Relaxed structures from a DFT study of Al on N's site in a stack of monoclinic ZrO2(010) between TiN(001) electrodes with 5.5 more O per nm²

They can include metastable forms and reference structures, such as a clean host or a free molecule. Learned potentials proposed many of the starting structures, and made any amorphous part.

A periodic cell (N60O124Ti60Zr56), relaxed in r2SCAN:
300
Lattice="10.6607 0 0 3.6445 10.1684 0 0.5174 -0.2549 30.6042" pbc="T T T"
Ti 5.853 7.717 -0.002
N 11.252 2.28 0.132
Ti 9.892 6.674 0.058
N 6.141 9.857 0.109
N 8.951 0.432 0.198
N 4.854 1.332 0.154
N 7.234 3.046 0.169
N 3.063 3.906 0.212
N 5.422 5.637 0.199
N 11.976 6.409 0.155
N 7.859 7.253 0.232
N 3.693 8.146 0.193
N 10.242 8.956 0.23
N 9.589 4.71 0.267
Ti 11.342 2.173 2.143
N 0.379 0.102 2.22
Ti 8.994 0.516 2.2
N 6.901 0.933 2.202
Ti 4.811 1.359 2.196
N 2.751 1.781 2.201
N 9.276 2.606 2.23
Ti 7.229 3.026 2.218
N 5.135 3.48 2.179
Ti 3.044 3.851 2.238
N 11.671 4.301 2.202
N 7.516 5.151 2.218
N 3.384 6.032 2.199
N 9.921 6.833 2.221
N 5.778 7.731 2.193
Ti 3.71 8.198 2.214
N 12.293 8.551 2.192
N 8.168 9.401 2.166
Ti 6.078 9.898 2.187
Ti 9.604 4.666 2.263
Ti 5.433 5.596 2.261
Ti 11.992 6.426 2.261
Ti 7.853 7.275 2.278
Ti 10.245 9 2.259
N 8.967 0.511 4.34
Ti 6.901 0.932 4.349
N 4.827 1.353 4.319
Ti 2.76 1.778 4.34
N 11.355 2.198 4.334
N 7.216 3.043 4.332
Ti 5.139 3.467 4.343
N 3.075 3.892 4.347
Ti 7.525 5.147 4.314
N 5.46 5.598 4.332
Ti 3.386 6.014 4.345
N 11.987 6.423 4.332
N 7.845 7.282 4.347
Ti 5.764 7.728 4.336
N 3.698 8.153 4.312
N 10.227 8.976 4.342
Ti 8.166 9.424 4.291
N 6.086 9.845 4.301
Ti 0.369 0.119 4.355
Ti 9.287 2.609 4.401
Ti 11.678 4.288 4.358
N 9.603 4.725 4.364
Ti 9.923 6.84 4.358
Ti 12.298 8.567 4.354
Ti 8.966 0.51 6.447
Ti 4.827 1.311 6.425
Ti 3.074 3.868 6.449
N 7.537 5.172 6.437
Ti 5.512 5.58 6.419
Ti 11.99 6.407 6.402
Ti 7.861 7.276 6.377
N 5.766 7.734 6.445
Ti 3.674 8.184 6.381
N 8.152 9.396 6.449
Ti 6.101 9.879 6.405
N 0.356 0.105 6.471
N 6.899 0.92 6.481
N 2.774 1.788 6.492
Ti 11.385 2.192 6.491
N 9.292 2.615 6.545
Ti 7.218 3.086 6.454
N 5.15 3.471 6.476
N 11.679 4.303 6.508
Ti 9.561 4.723 6.475
N 3.397 6.024 6.472
N 9.92 6.834 6.498
N 12.283 8.561 6.495
Ti 10.189 8.977 6.452
N 5.478 5.617 8.444
N 5.998 9.833 8.405
N 4.879 1.347 8.464
N 7.2 2.993 8.477
N 12.005 6.41 8.515
O 7.873 7.323 8.463
Ti 5.625 7.887 8.473
N 3.686 8.187 8.518
N 10.201 8.975 8.472
N 8.956 0.506 8.58
N 11.408 2.187 8.551
Ti 5.188 3.444 8.574
N 3.092 3.931 8.555
N 9.602 4.696 8.586
Ti 3.39 6.038 8.649
Ti 10.045 6.719 8.593
Ti 6.9 0.951 8.676
Ti 9.247 2.671 8.694
Ti 12.279 8.567 8.692
Ti 0.332 0.15 8.797
Ti 11.731 4.261 8.805
Ti 2.873 1.657 9.014
Ti 8.25 9.369 9.06
Ti 7.257 5.471 9.258
O 3.602 0.333 10.293
O 6.089 7.887 10.358
O 5.06 3.459 10.513
O 3.745 6.054 10.481
O 10.051 6.438 10.482
O 10.895 0.311 10.646
O 7.068 1.112 10.601
O 12.009 8.645 10.574
O 2.597 2.428 10.735
O 11.549 4.243 10.699
N 6.691 6.598 10.681
O 9.505 2.516 10.755
O 7.587 4.347 10.758
O 8.932 8.811 10.754
Zr 8.874 0.314 11.497
Zr 3.403 4.302 11.473
Zr 9.444 4.684 11.452
Zr 11.498 2.199 11.81
Zr 6.42 2.678 11.896
Zr 10.534 7.713 11.987
Zr 5.16 7.074 12.117
Zr 7.785 9.894 12.069
O 4.93 1.375 12.827
O 9.07 6.287 12.788
O 3.584 6.035 12.884
O 2.192 0.936 13.033
O 10.122 1.111 13.005
O 12.032 8.906 13.042
O 7.526 1.148 13.094
O 2.22 3.55 13.061
O 10.326 3.672 13.067
O 4.909 3.785 13.054
O 6.689 8.55 13.082
O 4.12 8.558 13.119
O 7.638 3.668 13.225
O 11.592 6.357 13.272
O 9.344 8.87 13.258
O 6.284 6.18 13.521
Zr 3.548 2.311 14.132
Zr 13.276 7.41 14.057
Zr 8.939 2.334 14.187
Zr 7.995 7.274 14.191
Zr 5.309 9.62 14.505
Zr 11.561 4.654 14.563
Zr 10.734 9.739 14.627
Zr 6.215 4.522 14.659
O 3.44 0.554 15.209
O 2.524 5.719 15.335
O 8.714 0.661 15.395
O 7.888 5.651 15.408
O 4.779 3.19 15.636
O 10.161 3.257 15.649
O 2.136 3.203 15.67
O 3.876 8.295 15.653
O 6.533 8.299 15.701
O 9.226 8.276 15.704
O 11.884 8.332 15.678
O 7.477 3.164 15.791
O 0.775 0.623 15.952
O 6.058 0.641 15.993
O 10.565 5.718 16.01
O 5.245 5.657 16.091
Zr 3.527 4.615 16.744
Zr 7.994 9.673 16.729
Zr 8.899 4.582 16.808
Zr 13.366 9.678 16.751
Zr 6.169 2.306 17.233
Zr 11.524 2.307 17.179
Zr 5.303 7.4 17.196
Zr 10.635 7.414 17.197
O 4.425 1.23 17.886
O 9.806 1.241 17.905
O 3.572 6.327 17.903
O 8.94 6.313 17.936
O 2.281 3.7 18.24
O 6.755 8.782 18.244
O 12.088 8.788 18.237
O 4.946 3.699 18.321
O 7.621 3.706 18.308
O 10.296 3.698 18.315
O 4.091 8.8 18.318
O 9.417 8.802 18.327
O 1.787 1.228 18.648
O 7.113 1.227 18.669
O 6.246 6.326 18.685
O 11.582 6.325 18.675
Zr 3.509 2.312 19.362
Zr 8.856 2.302 19.374
Zr 7.983 7.399 19.373
Zr 13.316 7.402 19.369
Zr 6.226 4.598 19.819
Zr 11.554 4.602 19.807
Zr 5.37 9.678 19.811
Zr 10.694 9.671 19.815
O 3.461 0.584 20.506
O 8.787 0.583 20.513
O 2.63 5.668 20.507
O 7.953 5.672 20.523
O 2.122 3.206 20.924
O 4.787 3.199 20.862
O 10.11 3.206 20.856
O 3.935 8.284 20.863
O 6.594 8.289 20.931
O 9.262 8.28 20.869
O 11.927 8.285 20.922
O 7.456 3.208 20.967
O 0.776 0.598 21.259
O 6.13 0.58 21.285
O 5.297 5.662 21.306
O 10.619 5.664 21.292
Zr 3.565 4.589 21.982
Zr 8.891 4.588 21.997
Zr 8.032 9.672 21.981
Zr 13.376 9.681 21.974
Zr 6.181 2.321 22.425
Zr 11.505 2.335 22.413
Zr 5.334 7.388 22.436
Zr 10.655 7.394 22.414
O 4.473 1.216 23.129
O 3.604 6.307 23.138
O 8.927 6.318 23.137
O 9.792 1.224 23.168
O 2.298 3.72 23.482
O 4.973 3.696 23.549
O 7.649 3.71 23.542
O 10.304 3.717 23.526
O 4.084 8.774 23.517
O 6.758 8.768 23.475
O 9.423 8.779 23.526
O 12.088 8.793 23.457
O 1.813 1.232 23.803
O 7.146 1.264 23.877
O 6.255 6.298 23.926
O 11.617 6.314 23.877
Zr 3.516 2.304 24.569
Zr 8.887 2.326 24.628
Zr 7.968 7.365 24.596
Zr 13.302 7.375 24.576
Zr 5.311 9.725 25.004
Zr 10.675 9.709 24.961
Zr 6.272 4.562 25.091
Zr 11.592 4.619 25.066
O 3.336 0.612 25.729
O 7.917 5.717 25.825
O 8.641 0.697 25.871
O 2.614 5.685 25.869
O 10.209 3.273 26.047
O 3.842 8.302 26.045
O 4.825 3.134 26.079
O 2.185 3.175 26.132
O 9.201 8.283 26.083
O 11.888 8.384 26.084
O 6.491 8.341 26.179
O 5.881 0.537 26.334
O 11.249 0.672 26.307
O 7.521 3.241 26.309
O 10.564 5.833 26.409
O 5.197 5.608 26.465
Zr 7.901 9.651 27.199
Zr 13.315 9.678 27.234
Zr 3.608 4.431 27.26
Zr 9.068 4.666 27.264
Zr 5.124 7.345 27.515
Zr 6.214 2.113 27.551
Zr 11.565 2.256 27.623
Zr 10.592 7.644 27.585
O 4.436 1.131 28.375
O 4.211 8.935 28.463
O 10.049 3.328 28.581
O 2.072 3.798 28.633
O 12.265 8.39 28.637
O 2.083 0.832 28.676
O 7.442 0.975 28.691
O 10.212 0.989 28.691
O 5.292 3.514 28.714
O 3.901 5.999 28.665
O 9.157 8.791 28.665
O 7.793 4.844 28.782
O 10.173 6.173 28.829
O 6.585 7.62 28.787
Ti 0.767 -0.098 29.956
Ti 3.381 1.238 30.055
Ti 9.807 2.412 30.248
Ti 7.4 0.776 30.489
Ti 12.312 4.023 30.5
Ti 7.976 4.903 30.549
Ti 12.695 8.315 30.546
Ti 5.531 3.346 30.574
Ti 3.903 5.909 30.562
Ti 8.822 9.025 30.583
